Relaxed structures: amorphous SiO2/HfO2 with an oxide layer of 50% Li and 50% Nd

Each slab has the added oxide between SiO2 below and HfO2 above. Learned potentials melted, quenched and relaxed it. DFT then relaxed only its middle, for up to 12 steps.

A slab (Hf24Li4Nd4O104Si24), relaxed in r2SCAN:
160
Lattice="10.5 0 0 0 10.5 0 0 0 29" pbc="T T F"
O 3.533 9.895 5.436
O 1.272 0.677 5.525
O 3.287 2.171 5.492
O 3.229 7.18 5.785
O 9.991 2.781 5.879
Si 2.821 0.724 6.039
O 2.45 4.68 6.003
O 9.232 0.253 6.228
O 5.011 3.895 6.179
Si 0.002 1.269 6.286
O 7.404 2.807 6.335
Si 3.462 3.5 6.399
Si 3.416 8.642 6.466
Si 2.376 6.126 6.697
Si 8.826 3.444 6.807
O 8.62 5.064 6.905
O 0.836 6.633 6.859
Si 6.089 3.212 7.183
O 1.993 8.897 7.262
O 4.726 8.61 7.4
O 7.237 9.408 7.353
Si 8.752 9.887 7.527
O 3.221 0.674 7.645
O 6.768 6.92 7.599
O 9.786 8.64 7.7
O 0.48 1.343 7.845
Si 0.744 7.982 7.789
O 5.498 1.942 8.005
O 3.233 3.182 7.998
Si 7.53 5.58 8.021
Si 6.188 8.374 8.017
O 6.457 4.384 8.234
O 3.021 6.167 8.212
O 9.069 2.975 8.349
Si 3.953 1.817 8.547
O 8.807 0.345 8.847
Si 9.789 1.639 8.906
O 1.203 7.726 9.328
O 8.213 5.769 9.478
Si 2.595 6.907 9.607
O 6.229 8.565 9.626
O 3.846 1.396 10.101
O 3.892 7.673 10.141
O 10.377 1.879 10.349
O 2.11 6.025 10.843
Si 5.389 7.753 10.759
O 3.281 3.657 10.93
Si 7.668 5.736 11.018
O 6.096 6.297 10.993
Si 3.379 2.117 11.519
O 7.683 4.18 11.61
Si 0.438 2.493 11.728
O 0.803 4.072 11.705
Si 2.295 4.686 11.663
Li 6 2.793 11.937
O 8.57 6.719 11.882
O 1.845 1.697 11.989
O 5.279 8.626 12.123
O 4.439 2.081 12.692
O 9.701 2.453 12.741
Si 8.317 3.342 12.961
O 2.923 4.98 13.12
O 7.217 2.175 13.158
Nd 10.021 7.654 13.165
O 3.177 7.605 13.511
Si 4.702 8.225 13.633
O 8.497 4.442 14.095
Nd 6.833 0.199 14.239
Si 2.597 6.223 14.186
O 8.979 9.429 14.244
O 0.985 6.287 14.274
O 5.703 7.221 14.305
O 4.65 9.696 14.398
Li 7.137 5.998 14.595
O 8.803 7.015 15.05
Nd 4.291 3.541 15.232
O 3.35 5.698 15.466
O 5.803 1.634 15.687
O 2.68 1.847 15.67
Si 8.764 8.546 15.652
Nd 10.009 4.859 15.771
O 10.417 2.646 15.922
Li 4.901 6.602 15.883
Hf 3.53 0.091 15.974
O 2.219 9.177 16.022
O 6.001 5.008 16.081
O 7.292 9.116 16.084
O 9.99 8.619 16.712
Hf 1.139 2.211 17.257
O 1.565 4.426 17.303
O 4.302 3.006 17.548
O 8.53 4.644 17.472
O 4.965 10.425 17.511
O 5.24 7.362 17.61
Hf 6.149 1.751 17.669
O 2.488 0.398 17.839
Hf 6.63 5.508 17.835
Hf 1.167 9.223 17.771
O 0.039 0.494 17.937
O 7.791 7.258 17.938
O 7.578 0.328 17.986
O 2.283 7.064 18.041
Hf 6.555 8.932 18.074
Si 1.606 5.616 18.405
O 6.624 3.53 18.607
O 0.042 2.951 18.886
O 0.082 5.932 18.887
Hf 9.113 0.16 19.322
Hf 8.784 3.719 19.27
O 5.066 5.481 19.314
Hf 4.01 7.297 19.252
Hf 3.826 0.186 19.379
Hf 9.165 7.249 19.407
O 10.359 8.867 19.39
Hf 4.471 3.496 19.455
O 5.309 1.601 19.565
O 5.136 8.963 19.591
O 2.501 5.129 19.723
O 2.611 8.992 19.737
O 7.859 8.994 19.808
O 8.199 1.893 19.924
O 2.77 2.09 19.868
Li 1.443 3.442 19.873
O 7.982 5.523 19.924
O 3.868 0.194 21.494
O 9.119 0.184 21.509
O 3.869 3.691 21.495
O 9.121 3.686 21.511
O 3.87 7.193 21.491
O 9.121 7.188 21.512
O 1.341 0.188 21.69
O 6.593 0.197 21.701
O 1.343 3.691 21.693
O 6.595 3.694 21.7
O 1.34 7.191 21.688
O 6.597 7.196 21.7
Hf 2.46 1.94 21.976
Hf 7.711 1.944 21.995
Hf 2.459 5.443 21.975
Hf 7.712 5.444 21.996
Hf 2.459 8.941 21.973
Hf 7.711 8.946 21.994
Hf 5.12 0.196 23.083
Hf 10.379 0.186 23.088
Hf 5.121 3.695 23.083
Hf 10.38 3.687 23.09
Hf 5.121 7.196 23.08
Hf 10.379 7.189 23.09
O 3.828 5.448 23.45
O 3.829 8.945 23.447
O 1.03 1.937 23.508
O 3.83 1.947 23.451
O 6.271 1.947 23.518
O 9.088 1.938 23.464
O 1.027 5.442 23.508
O 6.268 5.446 23.513
O 9.084 5.436 23.469
O 1.028 8.935 23.508
O 6.268 8.947 23.514
O 9.084 8.944 23.467

A slab (Hf24Li4Nd4O104Si24), relaxed in r2SCAN:
160
Lattice="10.5 0 0 0 10.5 0 0 0 28" pbc="T T F"
O 6.418 1.572 5.149
O 4.098 6.416 5.15
O 6.151 4.342 5.175
O 1.29 6.825 5.194
O 8.534 3.008 5.322
O 9.166 7.465 5.294
O 7.341 9.453 5.455
O 0.769 2.7 5.721
Si 6.956 3.012 5.718
O 6.619 6.899 5.726
O 4.811 10.078 5.714
O 10.021 4.987 5.784
Si 5.498 5.743 5.782
Si 6.309 0.128 5.908
Si 10.364 6.546 5.924
Si 2.75 7.057 5.889
Si 7.791 7.989 6.009
Si 9.867 3.431 6.129
O 2.774 8.665 6.12
O 2.642 0.963 6.179
Si 3.431 10.082 6.542
Si 2.055 2.389 6.677
O 3.116 3.634 6.697
O 5.06 5.32 7.288
O 2.64 6.227 7.283
O 6.863 2.955 7.351
O 6.517 0.387 7.493
O 10.346 6.828 7.535
Si 3.524 4.917 7.641
O 8.091 8.083 7.616
O 9.66 3.035 7.704
O 3.594 10.123 8.149
O 1.585 2.335 8.235
Si 6.589 1.735 8.379
Si 9.029 7.041 8.455
O 8.13 5.674 8.629
O 5.101 2.148 8.939
Si 0.164 2.752 8.966
O 3.619 4.434 9.196
O 1.835 8.633 9.53
Si 3.216 9.499 9.619
O 7.464 1.371 9.653
O 10.198 1.435 9.785
O 9.612 7.748 9.796
Si 4.728 3.432 9.864
O 0.144 4.026 9.994
Si 7.253 5.408 9.965
O 6.151 4.222 10.088
O 6.422 6.791 10.065
O 4.375 8.461 10.232
O 6.909 9.303 10.544
O 3.28 0.271 10.638
Si 0.738 8.152 10.72
Si 5.847 8.081 10.791
Si 7.075 0.404 10.897
O 8.434 5.203 11.042
O 10.406 9.606 11.037
Si 9.999 0.648 11.169
O 4.088 2.792 11.218
Si 10.067 5.021 11.194
O 0.479 6.429 11.229
Li 8.684 8.663 11.35
O 5.739 0.834 11.645
O 8.447 0.486 11.72
Si 4.13 1.209 11.692
O 1.766 8.285 12.047
O 0.171 1.556 12.349
Li 3.541 7.506 12.277
O 5.733 7.652 12.362
O 10.202 4.553 12.717
O 3.626 0.927 13.169
O 8.079 8.362 13.398
Nd 1.002 6.487 13.708
Si 6.821 7.317 13.66
O 0.172 9.892 13.736
O 7.358 5.815 13.803
Si 10.427 1.002 13.867
O 3.011 7.441 14.09
Nd 2.462 9.679 14.075
O 8.942 1.004 14.512
Li 1.999 3.067 14.842
Nd 8.931 4.369 14.847
O 1.106 1.449 14.854
O 5.926 7.809 14.898
Hf 9.05 9.365 14.905
O 0.903 4.584 15.004
Li 4.337 6.813 15.06
O 10.41 7.872 15.244
O 7.566 9.561 16.334
O 7.458 3.284 16.422
Nd 6.153 1.177 16.545
O 2.103 9.854 16.486
O 9.648 5.684 16.624
O 4.83 9.736 16.643
O 4.806 3.083 16.682
O 10.068 9.982 16.737
O 10.074 2.849 16.752
O 2.122 2.88 16.753
O 4.687 6.279 16.777
O 7.208 6.314 16.805
O 1.839 6.455 16.83
Hf 0.915 1.2 17.026
Hf 6.114 8.068 16.974
Hf 0.91 4.595 17.062
Hf 0.923 8.241 17.059
Hf 6.072 4.658 17.196
O 7.669 1.12 18.201
Hf 3.584 9.898 18.228
Hf 3.53 2.862 18.264
Hf 8.742 2.897 18.259
Hf 8.66 6.282 18.277
Hf 3.38 6.412 18.317
Hf 8.705 9.877 18.276
O 2.368 1.062 18.431
O 2.395 4.628 18.523
O 2.377 8.239 18.519
O 7.593 8.174 18.46
O 4.885 1.128 18.637
O 7.541 4.562 18.641
O 10.119 8.033 18.595
O 10.159 1.122 18.721
O 4.896 8.092 18.695
O 4.871 4.605 18.793
O 10.132 4.578 18.777
O 3.747 2.855 20.385
O 8.997 2.855 20.387
O 3.747 6.357 20.385
O 8.997 6.356 20.387
O 3.748 9.855 20.384
O 8.997 9.853 20.386
O 1.024 2.852 20.587
O 6.276 2.854 20.583
O 1.025 6.352 20.585
O 6.276 6.353 20.582
O 1.025 9.852 20.584
O 6.275 9.855 20.581
Hf 5.164 1.105 20.869
Hf 10.414 1.1 20.872
Hf 5.164 4.605 20.868
Hf 10.413 4.601 20.873
Hf 5.163 8.104 20.867
Hf 10.412 8.101 20.872
Hf 2.5 2.852 21.972
Hf 7.749 2.853 21.972
Hf 2.5 6.351 21.972
Hf 7.75 6.353 21.972
Hf 2.501 9.851 21.971
Hf 7.748 9.853 21.971
O 3.797 1.103 22.341
O 9.046 1.102 22.345
O 3.795 4.604 22.34
O 9.045 4.605 22.346
O 3.797 8.104 22.343
O 9.046 8.104 22.346
O 1.355 1.101 22.397
O 6.604 1.104 22.394
O 1.355 4.602 22.4
O 6.604 4.605 22.395
O 1.357 8.102 22.397
O 6.605 8.104 22.394

A slab (Hf24Li4Nd4O104Si24), relaxed in r2SCAN:
160
Lattice="10.5 0 0 0 10.5 0 0 0 28" pbc="T T F"
O 2.559 4.74 5.033
O 4.433 6.752 5.047
O 5.259 4.156 5.103
O 10.474 4.151 5.37
Si 4.066 5.213 5.481
O 2.59 8.597 5.48
O 5.133 9.379 5.543
O 5.955 1.586 5.588
O 7.864 3.404 5.781
O 10.284 9.016 5.758
Si 4.122 8.143 5.886
Si 6.244 3.152 5.967
Si 1.242 4.993 5.985
O 0.971 6.608 6.016
O 7.634 10.082 6.044
Si 6.064 0.06 6.201
Si 1.165 8.214 6.187
Si 9.262 3.897 6.445
Si 8.955 9.348 6.683
O 3.843 5.244 7.08
O 9.126 5.378 7.087
O 8.441 7.936 7.257
O 5.896 3.523 7.513
O 1.379 4.453 7.536
O 4.256 7.725 7.484
O 5.434 0.229 7.701
O 9.848 2.943 7.659
O 1.408 8.662 7.72
O 6.817 6.023 7.861
Si 8.358 6.497 7.937
O 9.446 10.3 7.897
Si 3.867 6.323 8.274
Si 0.545 3.571 8.634
Si 6.134 4.733 8.574
O 2.484 6.652 9.046
Si 6.021 0.312 9.213
O 1.508 2.458 9.215
Si 2.059 8.229 9.152
O 4.859 5.523 9.275
O 7.598 0.679 9.412
O 8.782 6.474 9.462
Si 9.06 10.445 9.488
O 3.397 8.974 9.69
O 6.848 3.981 9.818
O 10.401 4.465 9.836
O 4.986 1.358 9.906
O 5.928 9.348 9.904
O 10.135 0.955 10.242
O 0.984 8.54 10.27
Si 1.101 1.637 10.536
O 9.058 9.15 10.505
Si 9.461 5.557 10.612
O 2.372 0.715 10.796
Si 4.602 8.937 10.766
Si 3.921 1.147 11.119
Si 10.29 8.331 11.337
Si 7.11 3.831 11.428
O 10.18 6.693 11.487
O 8.399 4.836 11.597
O 4.907 7.688 11.668
Li 9.275 1.921 11.831
O 0.784 2.656 11.751
O 4.455 10.256 11.807
O 3.809 2.567 11.854
O 7.535 2.416 12.037
O 5.768 4.307 12.292
Li 4.563 6.013 12.501
O 0.105 8.848 12.796
Si 4.621 3.329 13.069
Si 0.802 2.582 13.394
Nd 6.284 8.671 13.441
Li 1.944 8.937 13.588
O 9.865 1.819 13.671
O 1.816 1.441 13.935
O 5.21 2.119 13.918
O 3.69 4.333 13.893
O 7.911 7.144 13.902
O 0.893 4.006 14.127
O 2.558 6.867 14.205
O 3.99 9.09 14.229
O 5.18 6.756 14.261
Nd 7.517 1.92 14.47
Si 3.873 7.589 14.847
Nd 10.064 7.742 15.024
O 6.428 10.416 15.016
O 9.018 9.937 15.13
Hf 2.206 5.071 15.2
Hf 0.213 0.641 15.301
Nd 3.762 0.717 15.275
Hf 7 6.018 15.299
O 1.258 9.465 15.304
O 6.85 3.913 15.473
O 9.16 2.008 16.247
O 8.74 5.934 16.214
O 6.575 7.816 16.156
O 1.125 6.413 16.393
O 3.859 7.629 16.438
O 1.56 1.528 16.517
Hf 7.518 9.534 16.534
O 5.313 1.896 16.757
O 2.772 4.529 17.005
Li 2.291 8.789 16.991
O 5.658 5.562 17.085
O 9.033 8.252 17.211
Hf 6.145 3.677 17.325
O 3.527 10.354 17.46
O 8.539 0.141 17.951
Hf 5.314 7.383 17.979
O 5.996 9.419 18.02
O 7.943 4.089 18.082
Hf 8.913 2.233 18.155
Hf 1.725 5.728 18.24
Hf 8.956 5.917 18.232
O 0.918 9.681 18.191
Hf 1.939 0.911 18.344
Hf 5.191 0.706 18.426
O 0.064 4.668 18.371
O 6.881 1.961 18.817
Hf 9.673 9.201 18.799
O 3.533 6.986 18.893
O 7.207 6.987 18.906
O 0.162 1.799 18.959
O 3.621 1.876 19.002
O 0.033 7.205 18.966
O 1.882 0.473 20.571
O 5.38 0.473 20.571
O 8.883 0.473 20.572
O 1.88 5.724 20.57
O 5.381 5.724 20.57
O 8.883 5.724 20.569
O 1.881 2.998 20.763
O 5.381 2.999 20.765
O 8.879 2.999 20.763
O 8.881 8.25 20.763
O 1.88 8.251 20.762
O 5.381 8.25 20.765
Hf 0.129 1.884 21.053
Hf 3.631 1.884 21.054
Hf 7.13 1.885 21.054
Hf 0.13 7.134 21.052
Hf 3.63 7.135 21.052
Hf 7.13 7.135 21.052
Hf 1.881 4.47 22.152
Hf 5.381 4.471 22.153
Hf 8.881 4.471 22.153
Hf 1.881 9.72 22.154
Hf 5.382 9.72 22.155
Hf 8.882 9.72 22.155
O 0.132 0.515 22.528
O 3.631 0.514 22.529
O 7.131 0.513 22.528
O 0.13 5.765 22.526
O 3.63 5.764 22.526
O 7.133 5.764 22.526
O 0.13 3.323 22.576
O 3.631 3.323 22.579
O 7.13 3.322 22.581
O 0.131 8.572 22.578
O 3.63 8.572 22.578
O 7.131 8.572 22.58

A slab (Hf24Li4Nd4O104Si24), relaxed in r2SCAN:
160
Lattice="10.5 0 0 0 10.5 0 0 0 28" pbc="T T F"
O 8.712 0.802 5.094
O 0.924 1.578 5.209
O 3.571 0.845 5.261
O 9.361 3.34 5.336
O 3.072 6.178 5.25
O 2.744 3.464 5.35
O 8.337 8.736 5.536
O 6.132 10.405 5.492
Si 9.87 1.815 5.674
O 0.664 5.128 5.657
O 8.807 6.131 5.746
O 4.128 8.732 5.72
Si 2.43 1.911 5.778
Si 7.721 10.218 5.838
Si 2.249 4.91 5.899
Si 4.583 10.281 6.019
Si 9.651 4.77 6.08
Si 3.612 7.319 6.306
Si 8.448 7.494 6.576
O 4.711 6.505 7.185
O 9.931 1.533 7.278
O 7.008 7.413 7.27
O 2.352 7.602 7.316
O 2.51 1.845 7.405
O 2.392 4.998 7.523
O 7.852 10.403 7.45
O 4.439 0.126 7.622
O 9.295 4.494 7.653
O 7.606 2.42 7.946
O 9.434 7.773 7.854
O 6.715 4.896 8.034
Si 6.062 6.389 8.045
Si 8.604 1.15 8.131
Si 3.667 1.329 8.424
Si 7.96 3.932 8.405
Si 2.115 6.365 8.355
O 4.771 2.489 8.8
O 0.633 6.45 9.131
Si 10.05 7.682 9.296
O 9.251 0.841 9.572
Li 0.141 4.107 9.602
O 3.111 6.536 9.585
O 5.735 6.722 9.586
O 0.271 9.073 9.653
O 3.106 0.646 9.751
O 8.62 3.952 9.95
Si 4.915 3.071 10.314
O 8.743 7.558 10.3
Si 10.312 10.427 10.445
O 1.579 3.434 10.478
Si 4.443 6.19 10.45
O 6.494 3.079 10.586
O 4.421 4.573 10.556
O 1.099 0.573 11.065
O 6.536 9.263 11.248
Si 7.982 8.613 11.289
Si 2.831 0.893 11.376
O 4.395 1.965 11.377
Si 7.751 3.757 11.42
O 9.09 9.881 11.491
Li 4.589 8.749 11.584
O 4.289 6.921 11.84
Si 1.312 3.139 12
O 7.686 5.181 12.124
O 3.565 10.239 12.305
Li 2.716 6.136 12.387
Nd 6.261 0.89 12.539
O 10.32 2.861 12.465
O 2.322 1.952 12.618
O 7.766 2.595 12.585
O 1.804 4.481 12.904
O 8.279 8.121 12.853
O 0.398 9.317 12.93
O 1.102 6.77 13.424
Si 9.276 9.389 13.399
O 8.419 0.134 13.873
Si 0.847 8.237 14.034
Si 0.943 5.219 14.055
Nd 7.964 6.096 14.18
O 9.897 4.855 14.349
Nd 9.352 2.3 14.413
Nd 2.87 0.49 14.605
O 5.359 1.384 14.607
Li 5.224 3.329 14.638
O 9.817 8.344 14.765
O 6.211 4.889 14.882
O 0.731 1.162 15.131
O 1.841 8.733 15.155
O 1.71 5.133 15.449
O 7.62 2.575 16.239
O 7 6.963 16.52
Hf 5.963 1.413 16.648
O 2.766 1.757 16.611
O 4.404 10.062 16.581
O 4.893 3.278 16.684
O 9.626 6.617 16.654
O 4.459 6.751 16.737
O 6.932 10.07 16.688
O 10.215 3.185 16.842
Hf 5.77 5.147 16.764
Hf 0.223 8.511 16.819
O 9.656 10.275 16.797
Hf 0.509 5.126 17.079
Hf 0.705 1.276 17.169
Hf 5.714 8.486 17.152
O 1.552 9.847 17.534
O 1.476 7.05 17.579
O 7.333 4.838 18.018
Hf 8.494 3.068 18.107
Hf 3.376 3.036 18.174
O 2.127 4.662 18.154
Hf 8.331 6.692 18.228
Hf 3.224 6.508 18.3
Hf 8.29 10.225 18.275
Hf 3.273 10.441 18.269
O 7.231 1.475 18.427
O 4.68 1.424 18.627
O 7.095 8.413 18.628
O 9.687 8.402 18.627
O 9.745 1.419 18.724
O 4.572 4.938 18.682
O 9.739 5.006 18.729
O 4.253 8.462 18.688
O 2.007 1.573 18.818
O 3.363 3.178 20.359
O 8.618 3.197 20.359
O 3.369 6.668 20.365
O 8.621 6.696 20.357
O 3.362 10.191 20.368
O 8.615 10.185 20.367
O 5.892 3.187 20.547
O 5.894 6.684 20.548
O 0.64 3.19 20.561
O 0.648 6.69 20.558
O 0.641 10.187 20.573
O 5.887 10.188 20.563
Hf 4.771 1.439 20.849
Hf 4.772 4.934 20.843
Hf 10.028 4.942 20.844
Hf 4.78 8.433 20.846
Hf 10.029 1.44 20.851
Hf 10.028 8.437 20.856
Hf 2.112 3.186 21.948
Hf 7.356 3.192 21.939
Hf 2.111 6.681 21.95
Hf 7.362 6.687 21.939
Hf 7.359 10.189 21.947
Hf 2.113 10.185 21.957
O 3.402 1.438 22.325
O 8.648 1.446 22.313
O 3.402 4.925 22.319
O 8.649 4.946 22.31
O 3.404 8.429 22.313
O 8.652 8.438 22.323
O 0.961 1.44 22.381
O 6.209 1.445 22.372
O 0.959 4.94 22.377
O 6.207 4.938 22.369
O 0.963 8.432 22.387
O 6.213 8.435 22.371

A slab (Hf24Li4Nd4O104Si24), relaxed in r2SCAN:
160
Lattice="10.5 0 0 0 10.5 0 0 0 29" pbc="T T F"
O 4.519 5.859 5.491
O 6.736 7.377 5.63
O 4.384 8.617 5.593
O 4.951 3.143 5.826
O 5.227 0.574 6.028
O 8.844 5.83 5.968
Si 5.155 7.275 6.014
O 8.979 3.137 6.167
O 2.621 10.382 6.28
O 0.638 4.596 6.425
Si 4.517 4.554 6.482
Si 4.161 9.939 6.499
Si 8.043 7.101 6.565
O 9.036 8.365 6.627
O 8.569 0.456 6.674
O 1.422 2.11 6.735
Si 9.541 4.578 6.684
Si 5.426 1.963 6.843
Si 8.461 1.982 7.189
O 3.075 4.313 7.176
Si 1.598 0.597 7.316
Si 1.624 3.633 7.289
O 6.899 2.22 7.408
Si 9.264 9.726 7.463
O 0.322 10.137 7.508
O 5.689 4.797 7.589
O 5.017 7.252 7.641
O 7.51 6.721 8.063
O 4.37 9.854 8.139
O 4.508 1.939 8.197
O 9.303 4.631 8.318
Si 6.006 6.187 8.361
O 9.339 2.092 8.57
O 2.257 0.732 8.794
O 1.1 3.578 8.842
O 8.564 9.489 8.931
Si 3.866 0.668 8.98
Si 10.008 3.449 9.203
Li 2.245 4.958 9.754
O 5.745 6.27 9.923
Si 8.752 0.042 10.174
Li 9.268 5.691 10.322
O 0.677 5.902 10.288
O 4.248 0.461 10.527
O 7.502 0.868 10.561
O 9.452 3.56 10.677
O 3.098 3.868 10.912
O 10.051 0.102 11.062
O 6.782 4.305 11.311
Si 6.444 5.845 11.336
O 4.181 8.409 11.357
O 2.017 9.94 11.51
O 7.878 6.677 11.553
Si 3.624 9.918 11.618
O 1.276 2.023 11.678
Si 1.013 5.949 11.842
Si 0.871 0.483 12.089
Nd 7.782 2.538 12.079
Si 2.159 3.364 12.061
O 2.527 6.528 12.066
Si 3.928 7.175 12.399
O 5.292 6.236 12.464
O 1.054 4.486 12.575
O 10.366 6.859 12.573
Si 8.803 7.041 12.926
O 4.052 10.308 13.136
O 8.594 8.627 13.252
O 2.98 2.963 13.467
O 7.567 0.666 13.575
O 0.622 0.396 13.664
O 5.817 3.238 13.759
O 3.855 7.756 13.91
O 6.132 8.912 13.9
O 8.329 6.033 14.07
Si 7.608 9.617 14.085
Si 4.567 9.19 14.231
Si 4.322 3.115 14.387
Nd 6.299 5.396 14.991
Nd 1.818 1.582 15.35
O 4.269 1.784 15.297
Li 9.462 4.609 15.296
O 4.225 4.358 15.46
Nd 6.578 1.562 15.621
O 0.573 3.471 15.69
O 7.674 3.732 15.748
O 4.229 9.613 15.701
O 7.792 9.743 15.679
O 2.09 0.225 17.279
O 9.465 5.294 17.346
O 6.014 5.373 17.315
O 9.542 0.075 17.54
O 6.053 0.164 17.468
O 2.536 2.783 17.455
O 2.438 5.291 17.505
O 5.981 8.104 17.504
O 5.95 2.815 17.6
Hf 0.659 4.061 17.559
Hf 4.184 4.152 17.632
O 9.518 8.07 17.57
O 2.462 8.214 17.576
O 9.426 2.791 17.745
Hf 4.291 9.326 17.694
Hf 7.774 4.052 17.838
Hf 7.789 9.354 17.763
Hf 0.667 9.379 17.97
Hf 2.429 1.432 18.999
Hf 9.498 6.639 19.005
Hf 5.99 6.71 19.006
Hf 2.477 6.775 18.966
O 4.146 0.301 19.105
Hf 5.944 1.44 19.099
Hf 9.441 1.381 19.123
O 4.229 5.541 19.171
O 7.726 5.547 19.236
O 0.747 5.56 19.247
O 7.709 0.274 19.282
O 0.726 0.275 19.445
O 7.643 2.794 19.548
O 0.884 2.89 19.475
O 4.095 2.885 19.491
O 0.727 8.061 19.528
O 4.258 8.065 19.457
O 7.707 8.061 19.462
Li 2.297 4.218 19.64
O 2.469 1.638 21.195
O 5.961 1.636 21.197
O 9.455 1.636 21.198
O 2.465 6.894 21.171
O 5.958 6.889 21.175
O 9.457 6.891 21.172
O 2.465 4.165 21.381
O 5.96 4.162 21.391
O 9.461 4.162 21.386
O 2.467 9.421 21.369
O 5.97 9.419 21.372
O 9.465 9.419 21.37
Hf 0.716 8.304 21.649
Hf 0.713 3.05 21.678
Hf 4.212 3.047 21.683
Hf 7.71 3.048 21.684
Hf 4.217 8.302 21.651
Hf 7.715 8.301 21.653
Hf 2.468 0.38 22.773
Hf 5.968 0.38 22.776
Hf 9.465 0.38 22.775
Hf 2.464 5.643 22.76
Hf 5.961 5.643 22.767
Hf 9.462 5.642 22.762
O 0.715 1.675 23.148
O 0.712 6.934 23.121
O 4.21 6.934 23.128
O 7.71 6.935 23.13
O 4.214 1.674 23.157
O 7.71 1.676 23.158
O 0.715 4.495 23.196
O 4.209 4.492 23.203
O 7.713 4.495 23.201
O 0.717 9.732 23.187
O 4.218 9.73 23.187
O 7.719 9.731 23.192

A slab (Hf24Li4Nd4O104Si24), relaxed in r2SCAN:
160
Lattice="10.5 0 0 0 10.5 0 0 0 28" pbc="T T F"
O 7.79 6.24 5.104
O 10.41 6.859 5.094
O 4.939 6.402 5.156
O 6.233 4.165 5.329
O 9.533 4.225 5.434
O 2.525 7.428 5.479
O 0.733 9.463 5.465
O 2.498 0.951 5.644
O 7.831 2.153 5.726
Si 6.339 5.727 5.659
Si 9.263 5.832 5.687
O 10.414 1.648 5.751
Si 0.988 7.881 5.815
O 5.089 1.95 5.888
Si 1.001 0.464 6.092
Si 6.422 2.822 6.197
Si 9.294 2.764 6.16
Si 3.802 6.824 6.271
Si 3.625 1.691 6.556
O 2.949 3.075 7.042
O 4.55 7.909 7.236
O 3.467 5.588 7.304
O 6.349 5.993 7.266
O 9.305 6.053 7.311
O 0.857 7.606 7.417
O 0.977 0.293 7.698
O 1.061 4.887 7.654
O 7.126 8.416 7.741
O 3.947 0.714 7.789
O 9.174 3.035 7.784
O 6.599 3.22 7.784
Si 2.572 4.368 7.917
Si 0.24 6.236 8.047
Si 5.906 7.375 7.971
O 9.079 9.995 8.429
O 6.504 0.295 8.534
Li 2.621 9.655 8.707
Si 7.905 3.385 8.761
Si 7.565 9.588 8.76
Si 0.088 10.351 9.028
Si 4.937 0.334 9.084
O 2.877 4.121 9.447
O 8.087 4.833 9.44
O 10.288 6.393 9.595
O 5.757 7.153 9.563
O 4.267 9.505 9.698
O 1.06 9.395 9.851
O 10.365 1.15 10.021
O 8.005 2.374 10.037
O 4.882 1.538 10.164
Si 8.938 5.846 10.347
O 7.334 9.19 10.29
Si 6.628 7.826 10.775
Si 9.152 1.694 10.953
Si 3.1 4.548 10.995
O 7.933 6.907 10.972
O 3.692 6.014 11.203
Li 1.225 0.117 11.531
Si 4.167 1.671 11.62
O 3.766 3.261 11.718
O 1.613 4.665 11.677
O 9.518 5.291 11.733
Nd 3.421 8.204 11.699
O 8.538 0.529 11.862
O 3.034 0.578 11.917
O 9.891 2.727 11.987
O 5.696 8.068 12.055
Li 10.165 7.883 12.677
O 5.367 1.551 12.774
Si 9.578 4.103 12.77
O 0.161 9.721 12.901
O 1.364 7.054 13.023
Si 1.539 5.476 13.072
Si 9.107 10.082 13.094
O 8.227 8.755 13.313
O 8.28 3.9 13.683
O 0.293 4.594 13.803
O 2.669 4.903 14.109
O 3.884 7.788 14.227
Nd 6.086 8.625 14.315
O 8.896 0.527 14.418
Si 5.1 1.595 14.359
Li 1.996 8.089 14.678
O 4.519 0.125 14.821
O 3.907 2.616 14.77
Hf 8.55 2.389 14.944
O 0.192 2.24 15.04
Hf 1.969 3.123 14.962
O 6.54 1.754 15.168
Nd 3.942 6.035 15.723
O 6.185 6.805 15.706
O 1.616 6.888 16.365
Nd 0.095 0.296 16.478
O 2.061 9.425 16.461
O 1.695 4.224 16.584
O 8.875 4.174 16.555
Hf 3.721 0.099 16.699
O 5.617 4.425 16.689
O 9.018 6.794 16.663
O 5.571 9.422 16.731
O 8.633 1.601 16.79
O 2.338 1.673 16.759
O 8.566 9.541 16.782
Hf 7.278 5.629 16.889
Hf 0.157 5.695 17.021
Hf 7.009 0.431 17.279
O 5.042 1.42 17.467
O 3.793 7.111 17.908
Hf 1.922 8.165 18.09
Hf 8.937 8.232 18.215
O 0.147 1.843 18.319
Hf 1.785 3.017 18.251
Hf 8.92 2.958 18.29
Hf 5.499 3.202 18.257
O 7.076 7.061 18.331
Hf 5.406 8.198 18.319
O 0.239 6.989 18.527
O 0.191 9.476 18.576
O 3.637 9.61 18.634
O 7.168 1.896 18.663
O 3.631 3.899 18.709
O 0.164 4.36 18.673
O 7.259 4.417 18.704
O 7.114 9.602 18.814
O 1.916 3.159 20.372
O 5.414 3.158 20.372
O 8.915 3.158 20.374
O 1.913 8.408 20.374
O 5.415 8.408 20.376
O 8.915 8.409 20.376
O 1.916 0.434 20.568
O 5.417 0.433 20.568
O 8.915 0.432 20.573
O 1.918 5.684 20.566
O 5.414 5.683 20.569
O 8.916 5.682 20.572
Hf 0.167 4.57 20.857
Hf 3.666 4.569 20.857
Hf 7.164 4.57 20.857
Hf 0.166 9.819 20.86
Hf 3.665 9.82 20.857
Hf 7.165 9.819 20.862
Hf 1.917 1.906 21.956
Hf 5.416 1.904 21.956
Hf 8.915 1.905 21.957
Hf 1.917 7.154 21.956
Hf 5.415 7.154 21.958
Hf 8.916 7.154 21.958
O 0.166 3.196 22.327
O 3.665 3.197 22.329
O 7.161 3.196 22.328
O 0.166 8.444 22.33
O 3.661 8.447 22.328
O 7.165 8.447 22.333
O 0.166 0.757 22.383
O 3.667 0.757 22.382
O 7.165 0.757 22.387
O 0.168 6.004 22.381
O 3.666 6.006 22.385
O 7.164 6.008 22.382
